Relaxed crystal structures

Li2LuIr (F-43m), relaxed in r2SCAN:
{"group": "F-43m", "cell": {"a": 6.466}, "sites": [["Ir", "4a", 0, 0, 0], ["Li", "4b", 0.5, 0.5, 0.5], ["Lu", "4c", 0.25, 0.25, 0.25], ["Li", "4d", 0.75, 0.75, 0.75]]}

Li7Lu2Ir3 (P4/mmm), relaxed in r2SCAN:
{"group": "P4/mmm", "cell": {"a": 3.241, "c": 20.554}, "sites": [["Ir", "1a", 0, 0, 0], ["Lu", "2h", 0.5, 0.5, 0.0852], ["Ir", "2g", 0, 0, 0.167], ["Li", "2h", 0.5, 0.5, 0.2252], ["Li", "2g", 0, 0, 0.2991], ["Li", "2h", 0.5, 0.5, 0.4019], ["Li", "1b", 0, 0, 0.5]]}

Li7Lu3Ir2 (P4/mmm), relaxed in r2SCAN:
{"group": "P4/mmm", "cell": {"a": 3.334, "c": 22.619}, "sites": [["Lu", "1a", 0, 0, 0], ["Ir", "2h", 0.5, 0.5, 0.0773], ["Lu", "2g", 0, 0, 0.1466], ["Li", "2h", 0.5, 0.5, 0.2556], ["Li", "2g", 0, 0, 0.3332], ["Li", "2h", 0.5, 0.5, 0.4172], ["Li", "1b", 0, 0, 0.5]]}

Li7Lu2Ir3 (P4/mmm), relaxed in PBEsol:
{"group": "P4/mmm", "cell": {"a": 3.216, "c": 20.336}, "sites": [["Ir", "1a", 0, 0, 0], ["Lu", "2h", 0.5, 0.5, 0.0856], ["Ir", "2g", 0, 0, 0.1677], ["Li", "2h", 0.5, 0.5, 0.2274], ["Li", "2g", 0, 0, 0.3012], ["Li", "2h", 0.5, 0.5, 0.403], ["Li", "1b", 0, 0, 0.5]]}

Li25Lu6Ir5 (P4/mmm), relaxed in r2SCAN:
{"group": "P4/mmm", "cell": {"a": 3.317, "c": 67.263}, "sites": [["Ir", "1a", 0, 0, 0], ["Lu", "2h", 0.5, 0.5, 0.025], ["Ir", "2g", 0, 0, 0.0503], ["Lu", "2h", 0.5, 0.5, 0.0752], ["Ir", "2g", 0, 0, 0.1016], ["Lu", "2h", 0.5, 0.5, 0.1251], ["Li", "2g", 0, 0, 0.1621], ["Li", "2h", 0.5, 0.5, 0.1885], ["Li", "2g", 0, 0, 0.2169], ["Li", "2h", 0.5, 0.5, 0.2454], ["Li", "2g", 0, 0, 0.2735], ["Li", "2h", 0.5, 0.5, 0.302], ["Li", "2g", 0, 0, 0.3303], ["Li", "2h", 0.5, 0.5, 0.3585], ["Li", "2g", 0, 0, 0.3868], ["Li", "2h", 0.5, 0.5, 0.4151], ["Li", "2g", 0, 0, 0.4434], ["Li", "2h", 0.5, 0.5, 0.4717], ["Li", "1b", 0, 0, 0.5]]}

Na9Li16Lu6Ir5 (P4/mmm), relaxed in r2SCAN:
{"group": "P4/mmm", "cell": {"a": 3.359, "c": 76.288}, "sites": [["Ir", "1a", 0, 0, 0], ["Lu", "2h", 0.5, 0.5, 0.0218], ["Ir", "2g", 0, 0, 0.0437], ["Lu", "2h", 0.5, 0.5, 0.0654], ["Ir", "2g", 0, 0, 0.0883], ["Lu", "2h", 0.5, 0.5, 0.1086], ["Li", "2g", 0, 0, 0.1403], ["Li", "2h", 0.5, 0.5, 0.1627], ["Li", "2g", 0, 0, 0.1875], ["Li", "2h", 0.5, 0.5, 0.2121], ["Li", "2g", 0, 0, 0.2364], ["Li", "2h", 0.5, 0.5, 0.2611], ["Li", "2g", 0, 0, 0.285], ["Li", "2h", 0.5, 0.5, 0.3099], ["Na", "2g", 0, 0, 0.3425], ["Na", "2h", 0.5, 0.5, 0.382], ["Na", "2g", 0, 0, 0.4213], ["Na", "2h", 0.5, 0.5, 0.4606], ["Na", "1b", 0, 0, 0.5]]}

Na9Li16Lu6Ir5 (Pmm2), relaxed in r2SCAN:
{"group": "Pmm2", "cell": {"a": 3.436, "b": 76.912, "c": 6.577}, "sites": [["Ir", "1a", 0, 0, 0], ["Ir", "1a", 0, 0, 0.5], ["Lu", "2h", 0.5, 0.0214, 0.25], ["Lu", "2h", 0.5, 0.0214, 0.75], ["Ir", "2g", 0, 0.0431, 0], ["Ir", "2g", 0, 0.0431, 0.5], ["Lu", "2h", 0.5, 0.0644, 0.25], ["Lu", "2h", 0.5, 0.0644, 0.75], ["Ir", "2g", 0, 0.0872, 0], ["Ir", "2g", 0, 0.0872, 0.5], ["Lu", "2h", 0.5, 0.1072, 0.25], ["Lu", "2h", 0.5, 0.1072, 0.75], ["Li", "2g", 0, 0.1384, -0.0001], ["Li", "2g", 0, 0.1384, 0.4999], ["Li", "2h", 0.5, 0.1603, 0.2499], ["Li", "2h", 0.5, 0.1603, 0.7499], ["Li", "2g", 0, 0.1845, -0.0001], ["Li", "2g", 0, 0.1845, 0.4999], ["Li", "2h", 0.5, 0.2083, 0.2499], ["Li", "2h", 0.5, 0.2083, 0.7499], ["Li", "2g", 0, 0.2323, -0.0001], ["Li", "2g", 0, 0.2323, 0.4999], ["Li", "2h", 0.5, 0.2566, 0.2498], ["Li", "2h", 0.5, 0.2566, 0.7498], ["Li", "2g", 0, 0.2806, -0.0002], ["Li", "2g", 0, 0.2806, 0.4997], ["Li", "2h", 0.5, 0.3055, 0.2497], ["Li", "2h", 0.5, 0.3054, 0.7496], ["Na", "2g", 0, 0.3378, 0.0002], ["Na", "2g", 0, 0.3379, 0.4989], ["Na", "2h", 0.5, 0.3777, 0.2492], ["Na", "2g", 0, 0.3796, 0.7497], ["Na", "2g", 0, 0.419, 0.4494], ["Na", "2h", 0.5, 0.4192, 0.9523], ["Na", "2h", 0.5, 0.4596, 0.2489], ["Na", "2g", 0, 0.4595, 0.7485], ["Na", "1b", 0, 0.5, 0.4509], ["Na", "1d", 0.5, 0.5, 0.9507]]}

Na9Li16Lu6Ir5 (P4mm), relaxed in r2SCAN:
{"group": "P4mm", "cell": {"a": 3.366, "c": 151.967}, "sites": [["Li", "1a", 0, 0, 0], ["Lu", "1b", 0.5, 0.5, 0.0143], ["Ir", "1a", 0, 0, 0.0244], ["Lu", "1b", 0.5, 0.5, 0.0359], ["Ir", "1a", 0, 0, 0.0467], ["Lu", "1b", 0.5, 0.5, 0.0577], ["Ir", "1a", 0, 0, 0.0686], ["Lu", "1b", 0.5, 0.5, 0.0795], ["Ir", "1a", 0, 0, 0.0905], ["Lu", "1b", 0.5, 0.5, 0.1013], ["Ir", "1a", 0, 0, 0.1128], ["Lu", "1b", 0.5, 0.5, 0.1229], ["Li", "1a", 0, 0, 0.1389], ["Li", "1b", 0.5, 0.5, 0.1501], ["Li", "1a", 0, 0, 0.1625], ["Li", "1b", 0.5, 0.5, 0.1747], ["Li", "1a", 0, 0, 0.187], ["Li", "1b", 0.5, 0.5, 0.1992], ["Li", "1a", 0, 0, 0.2114], ["Li", "1b", 0.5, 0.5, 0.2236], ["Li", "1a", 0, 0, 0.2358], ["Li", "1b", 0.5, 0.5, 0.248], ["Li", "1a", 0, 0, 0.2603], ["Li", "1b", 0.5, 0.5, 0.2726], ["Li", "1a", 0, 0, 0.2848], ["Li", "1b", 0.5, 0.5, 0.2971], ["Li", "1a", 0, 0, 0.3092], ["Li", "1b", 0.5, 0.5, 0.3216], ["Na", "1a", 0, 0, 0.338], ["Na", "1b", 0.5, 0.5, 0.3578], ["Na", "1a", 0, 0, 0.3775], ["Na", "1b", 0.5, 0.5, 0.3972], ["Na", "1a", 0, 0, 0.417], ["Na", "1b", 0.5, 0.5, 0.4368], ["Na", "1a", 0, 0, 0.4566], ["Na", "1b", 0.5, 0.5, 0.4764], ["Na", "1a", 0, 0, 0.4962], ["Na", "1b", 0.5, 0.5, 0.516], ["Na", "1a", 0, 0, 0.5359], ["Na", "1b", 0.5, 0.5, 0.5557], ["Na", "1a", 0, 0, 0.5755], ["Na", "1b", 0.5, 0.5, 0.5953], ["Na", "1a", 0, 0, 0.6151], ["Na", "1b", 0.5, 0.5, 0.6348], ["Na", "1a", 0, 0, 0.6545], ["Na", "1b", 0.5, 0.5, 0.6743], ["Li", "1a", 0, 0, 0.6906], ["Li", "1b", 0.5, 0.5, 0.7031], ["Li", "1a", 0, 0, 0.7152], ["Li", "1b", 0.5, 0.5, 0.7275], ["Li", "1a", 0, 0, 0.7397], ["Li", "1b", 0.5, 0.5, 0.752], ["Li", "1a", 0, 0, 0.7642], ["Li", "1b", 0.5, 0.5, 0.7765], ["Li", "1a", 0, 0, 0.7886], ["Li", "1b", 0.5, 0.5, 0.8008], ["Li", "1a", 0, 0, 0.8131], ["Li", "1b", 0.5, 0.5, 0.8253], ["Li", "1a", 0, 0, 0.8375], ["Li", "1b", 0.5, 0.5, 0.8499], ["Li", "1a", 0, 0, 0.8611], ["Lu", "1b", 0.5, 0.5, 0.8771], ["Ir", "1a", 0, 0, 0.8872], ["Lu", "1b", 0.5, 0.5, 0.8987], ["Ir", "1a", 0, 0, 0.9095], ["Lu", "1b", 0.5, 0.5, 0.9205], ["Ir", "1a", 0, 0, 0.9314], ["Lu", "1b", 0.5, 0.5, 0.9423], ["Ir", "1a", 0, 0, 0.9533], ["Lu", "1b", 0.5, 0.5, 0.9641], ["Ir", "1a", 0, 0, 0.9756], ["Lu", "1b", 0.5, 0.5, 0.9857]]}

Li25Lu6Ir5 (P4/mmm), relaxed in r2SCAN:
{"group": "P4/mmm", "cell": {"a": 4.706, "c": 64.551}, "sites": [["Ir", "1a", 0, 0, 0], ["Ir", "1c", 0.5, 0.5, 0], ["Lu", "4i", 0, 0.5, 0.0259], ["Li", "2g", 0, 0, 0.0532], ["Ir", "2h", 0.5, 0.5, 0.0528], ["Lu", "4i", 0, 0.5, 0.08], ["Ir", "2g", 0, 0, 0.1048], ["Ir", "2h", 0.5, 0.5, 0.1066], ["Lu", "4i", 0, 0.5, 0.132], ["Ir", "2g", 0, 0, 0.1571], ["Li", "2h", 0.5, 0.5, 0.1611], ["Li", "4i", 0, 0.5, 0.1795], ["Li", "2g", 0, 0, 0.2032], ["Li", "2h", 0.5, 0.5, 0.2085], ["Li", "4i", 0, 0.5, 0.2358], ["Li", "2g", 0, 0, 0.2652], ["Li", "2h", 0.5, 0.5, 0.265], ["Li", "4i", 0, 0.5, 0.2946], ["Li", "2g", 0, 0, 0.3241], ["Li", "2h", 0.5, 0.5, 0.324], ["Li", "4i", 0, 0.5, 0.3533], ["Li", "2g", 0, 0, 0.3826], ["Li", "2h", 0.5, 0.5, 0.3826], ["Li", "4i", 0, 0.5, 0.4119], ["Li", "2g", 0, 0, 0.4413], ["Li", "2h", 0.5, 0.5, 0.4412], ["Li", "4i", 0, 0.5, 0.4706], ["Li", "1b", 0, 0, 0.5], ["Li", "1d", 0.5, 0.5, 0.5]]}

Li25Lu6Ir5 (Pmm2), relaxed in r2SCAN:
{"group": "Pmm2", "cell": {"a": 3.283, "b": 4.788, "c": 45.355}, "sites": [["Lu", "1a", 0, 0, 0], ["Ir", "1d", 0.5, 0.5, -0.0007], ["Lu", "1b", 0, 0.5, 0.0496], ["Ir", "1c", 0.5, 0, 0.0531], ["Lu", "1a", 0, 0, 0.1051], ["Li", "1d", 0.5, 0.5, 0.105], ["Lu", "1b", 0, 0.5, 0.1601], ["Ir", "1c", 0.5, 0, 0.1567], ["Lu", "1a", 0, 0, 0.2111], ["Ir", "1d", 0.5, 0.5, 0.2113], ["Lu", "1b", 0, 0.5, 0.2629], ["Ir", "1c", 0.5, 0, 0.2623], ["Li", "1a", 0, 0, 0.3078], ["Li", "1d", 0.5, 0.5, 0.3241], ["Li", "1b", 0, 0.5, 0.3814], ["Li", "1c", 0.5, 0, 0.366], ["Li", "1a", 0, 0, 0.4238], ["Li", "1d", 0.5, 0.5, 0.4385], ["Li", "1b", 0, 0.5, 0.4951], ["Li", "1c", 0.5, 0, 0.4815], ["Li", "1a", 0, 0, 0.5388], ["Li", "1d", 0.5, 0.5, 0.5521], ["Li", "1b", 0, 0.5, 0.6092], ["Li", "1c", 0.5, 0, 0.5959], ["Li", "1a", 0, 0, 0.6531], ["Li", "1d", 0.5, 0.5, 0.6664], ["Li", "1b", 0, 0.5, 0.7235], ["Li", "1c", 0.5, 0, 0.7102], ["Li", "1a", 0, 0, 0.767], ["Li", "1d", 0.5, 0.5, 0.7806], ["Li", "1b", 0, 0.5, 0.8382], ["Li", "1c", 0.5, 0, 0.8235], ["Li", "1a", 0, 0, 0.8806], ["Li", "1d", 0.5, 0.5, 0.8958], ["Li", "1b", 0, 0.5, 0.9537], ["Li", "1c", 0.5, 0, 0.9381]]}
